Relaxed structures from a DFT study of H2O adsorbed on bare bixbyite Y2O3(111)

They can include metastable forms and reference structures, such as a clean host or a free molecule. Learned potentials proposed many of the starting structures, and made any amorphous part.

A slab (H2O73Y48), relaxed in r2SCAN+rVV10 with the first 40 atoms held:
123
Lattice="14.9658 0 0 -7.4829 12.9608 0 0 0 25" pbc="T T F"
O -0.028 6.558 5
O -1.793 9.699 5
O 1.81 9.658 5.001
O 3.585 6.307 5.317
O -3.818 6.697 5.316
O 0.222 12.912 5.317
O 9.199 3.11 5.449
O 7.665 6.412 5.45
O 10.955 0.029 5.457
O 5.573 3.434 5.451
O 2.027 3.454 5.459
O 9.457 9.473 5.458
Y 7.277 2.026 5.811
Y 9.565 5.29 5.811
Y 5.596 5.64 5.811
Y -0.003 8.639 5.75
Y -1.866 5.791 5.893
Y 3.393 8.45 5.894
Y -1.538 11.675 5.894
Y 11.103 2.109 6.04
Y 3.754 2.286 6.041
Y 1.62 5.535 6.039
Y 7.582 8.562 6.041
Y -3.504 8.785 6.039
Y 1.873 11.597 6.039
Y 0.318 2.337 6.259
Y -5.621 11.512 6.259
Y 5.294 12.068 6.259
O 1.976 0.774 6.368
O 13.301 1.325 6.368
O 7.161 10.857 6.368
O 5.379 0.816 6.641
O 11.563 4.25 6.64
O 5.496 7.889 6.642
O -0.355 4.382 6.806
O 3.86 10.463 6.805
O -3.515 11.072 6.805
O -1.696 7.598 7.076
O 1.743 7.694 7.076
O -0.058 10.624 7.076
O 7.56 2.278 7.971
O 5.705 5.284 7.968
O 9.216 5.412 7.977
O 10.993 1.899 8.208
O 3.622 2.472 8.209
O 7.819 8.572 8.217
O 1.999 5.124 8.344
O 0.275 2.101 8.434
O -4.032 8.657 8.379
O 2.037 12.145 8.352
O 5.512 12.159 8.439
O -5.804 11.666 8.454
Y 5.576 1.338 8.806
Y 13.13 1.409 8.805
Y 10.998 4.171 8.797
Y 5.826 7.446 8.837
Y 7.175 10.657 8.819
Y 2.123 0.906 8.889
Y 0.004 4.321 9.008
Y 7.486 4.321 9.005
Y -3.74 10.8 9.03
Y 3.739 10.8 9.009
Y 9.107 1.182 9.22
Y 3.96 4.488 9.174
Y 1.829 7.234 9.21
Y 9.39 7.305 9.231
Y -2.102 7.738 9.228
Y 0.307 10.933 9.195
O 1.981 9.475 9.56
O -1.68 9.938 9.612
O 4.025 0.004 9.719
O 12.925 3.501 9.663
O -0.288 6.473 9.652
O 5.451 9.469 9.686
O 7.14 0.066 9.819
O 11.343 6.152 9.831
O 3.943 6.715 9.85
O 5.787 3.228 10.028
O 9.287 3.364 10.053
O 7.41 6.352 10.059
O 13.255 0.96 10.958
O 1.655 1.138 11.045
O 7.553 10.963 10.957
O 0.288 4.124 11.205
O -3.968 10.53 11.247
O 3.644 11.131 11.228
O 3.442 4.298 11.267
O 9.479 0.743 11.389
O 9.589 7.821 11.402
O 1.627 7.412 11.518
O -1.93 7.842 11.726
Y 2.182 9.533 11.749
O 0.319 10.757 11.667
Y -1.857 10.074 11.789
Y -1.699 3.131 11.886
Y -0.198 6.204 11.886
Y 7.383 0.071 11.989
Y 11.231 6.371 11.999
Y 5.584 9.948 11.998
Y -3.982 12.856 12.02
Y 11.581 0.172 12.121
Y 3.667 6.428 12.112
Y 9.033 9.899 12.149
Y 9.366 3.001 12.216
Y 5.421 3.354 12.193
Y 7.649 6.591 12.224
Y 7.508 12.882 12.171
Y 1.957 3.057 12.256
O 7.314 2.228 12.58
O -2.033 5.149 12.573
O 9.387 5.206 12.582
O 5.71 5.517 12.587
O 3.979 8.56 12.576
O -1.982 12.136 12.582
O 11.389 2.318 12.715
O 7.262 8.677 12.722
O 3.825 1.979 12.777
O -5.707 11.902 13.032
O 5.698 11.937 13.012
O -0.038 2.075 13.26
O 1.839 5.241 13.365
H -0.241 2.047 14.199
H 1.775 5.332 14.32

A slab (H2O73Y48), relaxed in r2SCAN+rVV10 with the first 40 atoms held:
123
Lattice="14.9658 0 0 -7.4829 12.9608 0 0 0 25" pbc="T T F"
O -0.028 6.558 5
O -1.793 9.699 5
O 1.81 9.658 5.001
O 3.585 6.307 5.317
O -3.818 6.697 5.316
O 0.222 12.912 5.317
O 9.199 3.11 5.449
O 7.665 6.412 5.45
O 10.955 0.029 5.457
O 5.573 3.434 5.451
O 2.027 3.454 5.459
O 9.457 9.473 5.458
Y 7.277 2.026 5.811
Y 9.565 5.29 5.811
Y 5.596 5.64 5.811
Y -0.003 8.639 5.75
Y -1.866 5.791 5.893
Y 3.393 8.45 5.894
Y -1.538 11.675 5.894
Y 11.103 2.109 6.04
Y 3.754 2.286 6.041
Y 1.62 5.535 6.039
Y 7.582 8.562 6.041
Y -3.504 8.785 6.039
Y 1.873 11.597 6.039
Y 0.318 2.337 6.259
Y -5.621 11.512 6.259
Y 5.294 12.068 6.259
O 1.976 0.774 6.368
O 13.301 1.325 6.368
O 7.161 10.857 6.368
O 5.379 0.816 6.641
O 11.563 4.25 6.64
O 5.496 7.889 6.642
O -0.355 4.382 6.806
O 3.86 10.463 6.805
O -3.515 11.072 6.805
O -1.696 7.598 7.076
O 1.743 7.694 7.076
O -0.058 10.624 7.076
O 7.531 2.298 7.967
O 5.665 5.275 7.977
O 9.206 5.409 7.971
O 11.007 1.901 8.209
O 3.627 2.486 8.217
O 7.819 8.571 8.209
O 2.04 12.13 8.343
O 1.996 5.141 8.379
O -4.06 8.653 8.353
O -5.81 11.655 8.439
O 5.52 12.149 8.434
O 0.275 2.102 8.454
Y 2.143 0.885 8.819
Y 5.599 1.323 8.837
Y 11.013 4.16 8.806
Y 5.848 7.439 8.797
Y 7.174 10.667 8.805
Y 13.114 1.386 8.889
Y -0.006 4.323 9.029
Y 7.475 4.322 9.005
Y -3.746 10.798 9.009
Y 3.732 10.804 9.008
Y 9.093 1.186 9.175
Y 3.938 4.48 9.231
Y 1.826 7.272 9.228
Y 9.383 7.295 9.22
Y -2.145 7.76 9.195
Y 0.298 10.927 9.21
O -0.29 6.537 9.612
O -1.72 9.939 9.56
O 12.944 3.483 9.718
O 5.465 9.443 9.663
O 2.015 9.476 9.652
O -3.449 12.948 9.686
O 11.332 6.15 9.819
O 3.96 6.747 9.832
O 7.173 0.058 9.851
O 9.271 3.398 10.028
O 5.754 3.241 10.059
O 7.403 6.36 10.054
O 13.147 0.864 11.045
O 1.689 1.06 10.957
O 7.502 10.999 10.958
O 0.341 4.259 11.247
O -3.985 10.551 11.228
O 3.762 11.149 11.204
O 9.517 0.831 11.268
O 3.393 4.394 11.402
O 9.577 7.837 11.39
O 0.244 10.664 11.518
O 1.651 7.368 11.726
O -1.998 7.858 11.667
Y -1.871 10.084 11.749
Y -0.32 6.316 11.79
Y 2.203 9.688 11.886
Y 5.615 9.924 11.886
Y -1.666 3.084 12.02
Y 11.207 6.358 11.989
Y 3.827 6.541 11.999
Y -3.93 12.823 11.999
Y 1.87 2.873 12.149
Y 9.02 9.944 12.122
Y 0.077 12.922 12.111
Y 0.05 0.061 12.171
Y 9.345 3.018 12.193
Y 5.428 3.328 12.224
Y 7.678 6.611 12.216
Y 11.335 0.166 12.256
O 7.327 2.186 12.587
O -2.043 5.177 12.582
O 9.373 5.219 12.58
O 5.758 5.526 12.583
O 4.034 8.626 12.573
O -1.925 12.127 12.576
O 3.815 1.951 12.722
O 7.258 8.704 12.715
O 11.334 2.323 12.777
O 0.022 2.068 13.032
O -5.709 11.927 13.012
O 5.7 11.89 13.259
O 2.021 11.928 13.365
H 5.825 11.727 14.198
H 1.971 11.826 14.319

A slab (H2O73Y48), relaxed in r2SCAN+rVV10 with the first 40 atoms held:
123
Lattice="14.9658 0 0 -7.4829 12.9608 0 0 0 25" pbc="T T F"
O -0.028 6.558 5
O -1.793 9.699 5
O 1.81 9.658 5.001
O 3.585 6.307 5.317
O -3.818 6.697 5.316
O 0.222 12.912 5.317
O 9.199 3.11 5.449
O 7.665 6.412 5.45
O 10.955 0.029 5.457
O 5.573 3.434 5.451
O 2.027 3.454 5.459
O 9.457 9.473 5.458
Y 7.277 2.026 5.811
Y 9.565 5.29 5.811
Y 5.596 5.64 5.811
Y -0.003 8.639 5.75
Y -1.866 5.791 5.893
Y 3.393 8.45 5.894
Y -1.538 11.675 5.894
Y 11.103 2.109 6.04
Y 3.754 2.286 6.041
Y 1.62 5.535 6.039
Y 7.582 8.562 6.041
Y -3.504 8.785 6.039
Y 1.873 11.597 6.039
Y 0.318 2.337 6.259
Y -5.621 11.512 6.259
Y 5.294 12.068 6.259
O 1.976 0.774 6.368
O 13.301 1.325 6.368
O 7.161 10.857 6.368
O 5.379 0.816 6.641
O 11.563 4.25 6.64
O 5.496 7.889 6.642
O -0.355 4.382 6.806
O 3.86 10.463 6.805
O -3.515 11.072 6.805
O -1.696 7.598 7.076
O 1.743 7.694 7.076
O -0.058 10.624 7.076
O 7.559 2.266 7.976
O 5.673 5.269 7.97
O 9.207 5.395 7.975
O 10.996 1.906 8.221
O 3.63 2.488 8.21
O 7.8 8.573 8.212
O 0.288 2.107 8.436
O 2.017 5.123 8.353
O -4.051 8.664 8.353
O -5.808 11.66 8.443
O 2.027 12.123 8.37
O 5.517 12.144 8.455
Y 2.137 0.879 8.824
Y 5.582 1.335 8.807
Y 13.13 1.413 8.835
Y 11.018 4.197 8.84
Y 5.843 7.448 8.794
Y 7.204 10.654 8.886
Y 0.003 4.314 9.011
Y 7.482 4.303 8.989
Y -3.727 10.806 9.006
Y 3.729 10.8 9.005
Y 9.114 1.173 9.228
Y 3.952 4.472 9.222
Y 1.829 7.222 9.192
Y 9.379 7.305 9.209
Y -2.134 7.76 9.21
Y 0.27 10.909 9.227
O -0.267 6.505 9.563
O 1.967 9.442 9.616
O -1.714 9.962 9.642
O 4.042 0.005 9.666
O -2.01 3.513 9.684
O 5.441 9.459 9.689
O 7.144 0.055 9.831
O 3.968 6.739 9.821
O 11.3 6.207 9.879
O 7.372 6.313 10.042
O 5.757 3.234 10.054
O 9.277 3.366 10.056
O 13.217 0.938 10.963
O 1.679 1.037 10.954
O 7.572 10.825 11.06
O 0.34 4.243 11.232
O -4.009 10.591 11.183
O 3.643 11.124 11.242
O 9.378 7.842 11.336
O 9.475 0.742 11.399
O 3.399 4.389 11.394
O -1.876 7.838 11.515
O 1.681 7.309 11.684
O 0.299 10.707 11.723
Y -0.319 6.297 11.752
Y 2.173 9.52 11.789
Y -1.984 10.028 11.887
Y 5.568 10.066 11.937
Y 7.377 0.044 12.001
Y -1.642 3.137 12.001
Y 3.856 6.522 11.986
Y -3.973 12.847 11.973
Y 11.568 0.208 12.15
Y 1.846 2.846 12.139
Y -3.74 6.593 12.123
Y 9.377 3.008 12.217
Y 5.4 3.341 12.22
Y 7.722 6.506 12.174
Y 9.248 9.896 12.312
Y -7.464 12.943 12.282
O 7.305 2.225 12.581
O -2.071 5.238 12.57
O 9.403 5.231 12.587
O 5.77 5.527 12.611
O 4.062 8.608 12.588
O -1.994 12.127 12.574
O 3.808 1.958 12.718
O 11.377 2.331 12.735
O 0.008 2.07 13.028
O 5.669 11.936 13.042
O 7.262 8.643 13.087
O -5.659 11.942 13.063
O -3.826 8.747 13.371
H 6.857 8.604 13.961
H -3.697 8.794 14.323

A slab (H2O73Y48), relaxed in r2SCAN+rVV10 with the first 40 atoms held:
123
Lattice="14.9658 0 0 -7.4829 12.9608 0 0 0 25" pbc="T T F"
O -0.028 6.558 5
O -1.793 9.699 5
O 1.81 9.658 5.001
O 3.585 6.307 5.317
O -3.818 6.697 5.316
O 0.222 12.912 5.317
O 9.199 3.11 5.449
O 7.665 6.412 5.45
O 10.955 0.029 5.457
O 5.573 3.434 5.451
O 2.027 3.454 5.459
O 9.457 9.473 5.458
Y 7.277 2.026 5.811
Y 9.565 5.29 5.811
Y 5.596 5.64 5.811
Y -0.003 8.639 5.75
Y -1.866 5.791 5.893
Y 3.393 8.45 5.894
Y -1.538 11.675 5.894
Y 11.103 2.109 6.04
Y 3.754 2.286 6.041
Y 1.62 5.535 6.039
Y 7.582 8.562 6.041
Y -3.504 8.785 6.039
Y 1.873 11.597 6.039
Y 0.318 2.337 6.259
Y -5.621 11.512 6.259
Y 5.294 12.068 6.259
O 1.976 0.774 6.368
O 13.301 1.325 6.368
O 7.161 10.857 6.368
O 5.379 0.816 6.641
O 11.563 4.25 6.64
O 5.496 7.889 6.642
O -0.355 4.382 6.806
O 3.86 10.463 6.805
O -3.515 11.072 6.805
O -1.696 7.598 7.076
O 1.743 7.694 7.076
O -0.058 10.624 7.076
O 7.549 2.286 7.977
O 5.676 5.273 7.98
O 9.207 5.404 7.977
O 10.995 1.9 8.213
O 3.63 2.484 8.217
O 7.817 8.574 8.215
O 0.288 2.11 8.44
O 2.009 5.127 8.359
O -4.05 8.653 8.356
O -5.805 11.65 8.438
O 2.034 12.133 8.355
O 5.504 12.157 8.439
Y 2.136 0.877 8.833
Y 5.585 1.33 8.816
Y 13.13 1.411 8.84
Y 11.011 4.161 8.808
Y 5.849 7.458 8.81
Y 7.168 10.67 8.834
Y -0.002 4.318 9.017
Y 7.48 4.321 9.014
Y -3.747 10.798 9.015
Y 3.737 10.804 9.02
Y 9.103 1.18 9.224
Y 3.949 4.475 9.225
Y 1.827 7.227 9.201
Y 9.381 7.299 9.226
Y -2.142 7.76 9.198
Y 0.304 10.93 9.197
O -0.294 6.527 9.596
O 1.976 9.442 9.599
O -1.69 9.946 9.593
O -2.012 3.512 9.676
O 5.441 9.466 9.679
O -3.444 12.942 9.676
O 7.149 0.055 9.822
O 11.333 6.153 9.821
O 3.964 6.739 9.822
O 5.764 3.229 10.07
O 9.276 3.373 10.056
O 7.404 6.357 10.057
O 13.204 0.944 10.967
O 1.69 1.042 10.959
O 7.531 10.978 10.959
O 0.353 4.258 11.229
O -3.981 10.526 11.227
O 3.609 11.144 11.236
O 9.464 0.778 11.377
O 3.4 4.386 11.396
O 9.58 7.824 11.394
O 1.66 7.312 11.67
O -1.983 7.862 11.666
O 0.309 10.726 11.663
Y -0.322 6.302 11.775
Y 2.185 9.529 11.779
Y -1.88 10.081 11.769
Y 7.422 0.005 12.038
Y -1.623 3.106 11.992
Y 11.208 6.355 11.994
Y 3.856 6.532 11.994
Y 5.601 10.008 11.996
Y -3.985 12.815 11.991
Y 1.859 2.846 12.143
Y 9.01 9.926 12.14
Y 11.549 0.195 12.165
Y 9.384 3.008 12.221
Y 5.384 3.358 12.226
Y 7.682 6.614 12.224
Y 14.957 0.001 12.284
O -2.03 5.187 12.576
O 9.39 5.211 12.588
O 5.757 5.532 12.591
O 4.006 8.611 12.577
O -1.982 12.121 12.567
O 3.811 1.942 12.729
O 7.296 2.266 12.69
O 11.382 2.349 12.712
O 7.251 8.688 12.717
O 0.023 2.081 13.035
O -5.697 11.901 13.032
O 5.664 11.944 13.038
H 7.707 1.414 13.954
O 8.125 0.556 14.339
H 7.633 0.316 15.128

A slab (H2O73Y48), relaxed in r2SCAN+rVV10 with the first 40 atoms held:
123
Lattice="14.9658 0 0 -7.4829 12.9608 0 0 0 25" pbc="T T F"
O -0.028 6.558 5
O -1.793 9.699 5
O 1.81 9.658 5.001
O 3.585 6.307 5.317
O -3.818 6.697 5.316
O 0.222 12.912 5.317
O 9.199 3.11 5.449
O 7.665 6.412 5.45
O 10.955 0.029 5.457
O 5.573 3.434 5.451
O 2.027 3.454 5.459
O 9.457 9.473 5.458
Y 7.277 2.026 5.811
Y 9.565 5.29 5.811
Y 5.596 5.64 5.811
Y -0.003 8.639 5.75
Y -1.866 5.791 5.893
Y 3.393 8.45 5.894
Y -1.538 11.675 5.894
Y 11.103 2.109 6.04
Y 3.754 2.286 6.041
Y 1.62 5.535 6.039
Y 7.582 8.562 6.041
Y -3.504 8.785 6.039
Y 1.873 11.597 6.039
Y 0.318 2.337 6.259
Y -5.621 11.512 6.259
Y 5.294 12.068 6.259
O 1.976 0.774 6.368
O 13.301 1.325 6.368
O 7.161 10.857 6.368
O 5.379 0.816 6.641
O 11.563 4.25 6.64
O 5.496 7.889 6.642
O -0.355 4.382 6.806
O 3.86 10.463 6.805
O -3.515 11.072 6.805
O -1.696 7.598 7.076
O 1.743 7.694 7.076
O -0.058 10.624 7.076
O 7.56 2.279 7.973
O 5.683 5.283 7.978
O 9.207 5.405 7.978
O 10.991 1.895 8.21
O 3.623 2.481 8.21
O 7.811 8.571 8.217
O 1.999 5.143 8.35
O 0.283 2.109 8.435
O -4.042 8.655 8.367
O -5.801 11.657 8.448
O 2.033 12.133 8.355
O 5.509 12.156 8.434
Y 5.576 1.336 8.804
Y 13.132 1.413 8.826
Y 11.008 4.16 8.807
Y 5.829 7.453 8.826
Y 7.177 10.668 8.836
Y 2.129 0.894 8.875
Y -0.008 4.319 9.013
Y 7.48 4.316 9.013
Y -3.743 10.802 9.026
Y 3.75 10.807 8.999
Y 9.11 1.18 9.226
Y 3.947 4.476 9.206
Y 1.822 7.235 9.185
Y 9.38 7.303 9.219
Y -2.127 7.749 9.217
Y 0.3 10.934 9.198
O -0.281 6.517 9.646
O 1.981 9.459 9.611
O -1.681 9.937 9.612
O 12.941 3.503 9.662
O 5.444 9.468 9.679
O -3.441 12.95 9.693
O 7.141 0.062 9.813
O 11.331 6.154 9.823
O 3.93 6.734 9.867
O 5.775 3.222 10.041
O 9.282 3.361 10.058
O 7.396 6.354 10.061
O 13.221 0.941 10.957
O 1.707 1.104 11.004
O 7.539 10.969 10.964
O 0.304 4.205 11.199
O -3.973 10.523 11.237
O 3.661 11.17 11.209
O 3.45 4.338 11.325
O 9.468 0.735 11.396
O 9.566 7.821 11.392
O 1.508 7.513 11.658
O -1.991 7.838 11.708
O 0.314 10.771 11.671
Y 2.225 9.668 11.773
Y -1.872 10.077 11.79
Y -0.374 6.181 11.859
Y 7.37 0.078 11.989
Y -1.636 3.062 11.982
Y 11.184 6.358 11.992
Y 5.616 9.985 11.997
Y -3.992 12.849 12.012
Y 3.884 6.418 12.095
Y 9.02 9.93 12.147
Y 11.581 0.193 12.154
Y 1.86 2.961 12.249
Y 9.365 2.993 12.226
Y 5.401 3.317 12.209
Y 7.686 6.61 12.222
Y 0.017 0.02 12.289
H 1.676 7.034 12.523
O 3.969 8.575 12.547
O 7.303 2.219 12.589
O -2.093 5.133 12.574
O 9.373 5.202 12.589
O 5.772 5.499 12.611
O -1.986 12.127 12.575
O 11.368 2.317 12.731
O 7.255 8.682 12.73
O 3.808 1.963 12.768
O -5.692 11.904 13.039
O 5.679 11.929 13.032
O 0.004 2.086 13.058
O 1.835 5.696 13.354
H 1.798 5.757 14.313

A slab (H2O73Y48), relaxed in r2SCAN+rVV10 with the first 40 atoms held:
123
Lattice="14.9658 0 0 -7.4829 12.9608 0 0 0 25" pbc="T T F"
O -0.028 6.558 5
O -1.793 9.699 5
O 1.81 9.658 5.001
O 3.585 6.307 5.317
O -3.818 6.697 5.316
O 0.222 12.912 5.317
O 9.199 3.11 5.449
O 7.665 6.412 5.45
O 10.955 0.029 5.457
O 5.573 3.434 5.451
O 2.027 3.454 5.459
O 9.457 9.473 5.458
Y 7.277 2.026 5.811
Y 9.565 5.29 5.811
Y 5.596 5.64 5.811
Y -0.003 8.639 5.75
Y -1.866 5.791 5.893
Y 3.393 8.45 5.894
Y -1.538 11.675 5.894
Y 11.103 2.109 6.04
Y 3.754 2.286 6.041
Y 1.62 5.535 6.039
Y 7.582 8.562 6.041
Y -3.504 8.785 6.039
Y 1.873 11.597 6.039
Y 0.318 2.337 6.259
Y -5.621 11.512 6.259
Y 5.294 12.068 6.259
O 1.976 0.774 6.368
O 13.301 1.325 6.368
O 7.161 10.857 6.368
O 5.379 0.816 6.641
O 11.563 4.25 6.64
O 5.496 7.889 6.642
O -0.355 4.382 6.806
O 3.86 10.463 6.805
O -3.515 11.072 6.805
O -1.696 7.598 7.076
O 1.743 7.694 7.076
O -0.058 10.624 7.076
O 7.554 2.284 7.977
O 5.679 5.274 7.979
O 9.208 5.401 7.979
O 10.997 1.899 8.213
O 3.624 2.486 8.214
O 7.82 8.573 8.213
O 0.29 2.113 8.44
O 2.007 5.134 8.361
O -4.049 8.654 8.357
O -5.805 11.65 8.438
O 2.035 12.136 8.358
O 5.502 12.154 8.44
Y 2.135 0.876 8.834
Y 5.577 1.34 8.808
Y 13.134 1.41 8.835
Y 11.014 4.16 8.809
Y 5.855 7.454 8.807
Y 7.169 10.67 8.828
Y -0.001 4.324 9.02
Y 7.482 4.317 9.017
Y -3.744 10.799 9.016
Y 3.727 10.789 9.021
Y 9.11 1.18 9.223
Y 3.947 4.478 9.222
Y 1.828 7.242 9.208
Y 9.386 7.298 9.225
Y -2.138 7.762 9.201
Y 0.304 10.929 9.203
O -0.29 6.532 9.605
O 1.964 9.45 9.6
O -1.694 9.947 9.592
O -2.011 3.508 9.68
O 5.447 9.459 9.679
O -3.442 12.945 9.676
O 7.141 0.074 9.818
O 11.337 6.152 9.82
O 3.97 6.744 9.826
O 5.752 3.238 10.055
O 9.283 3.363 10.057
O 7.409 6.355 10.057
O 13.215 0.937 10.962
O 1.688 1.038 10.961
O 7.537 10.973 10.957
O 0.352 4.259 11.233
O -3.975 10.529 11.229
O 3.627 11.114 11.238
O 9.467 0.741 11.392
O 3.398 4.388 11.395
O 9.586 7.82 11.395
O 0.295 10.753 11.621
O 1.675 7.327 11.672
O -1.978 7.863 11.668
Y -0.313 6.307 11.785
Y 2.148 9.563 11.826
Y -1.869 10.087 11.774
Y 7.377 0.074 11.99
Y -1.627 3.102 11.996
Y 11.212 6.351 11.993
Y 3.857 6.517 11.989
Y 5.622 10.004 11.974
Y -3.984 12.814 11.994
Y 11.564 0.177 12.141
Y 1.86 2.845 12.141
Y 9.021 9.922 12.14
Y 9.368 2.995 12.223
Y 5.399 3.345 12.222
Y 7.687 6.608 12.223
Y 7.482 12.959 12.286
O 7.298 2.226 12.584
O -2.027 5.184 12.575
O 9.391 5.202 12.585
O 5.764 5.524 12.584
O -1.981 12.126 12.577
O 3.812 1.941 12.716
O 11.377 2.322 12.722
O 4.051 8.589 12.655
O 7.261 8.686 12.716
O 0.022 2.077 13.036
O -5.696 11.898 13.035
O 5.669 11.928 13.04
H 3.311 9.228 13.905
O 2.482 9.721 14.256
H 2.756 10.298 14.971
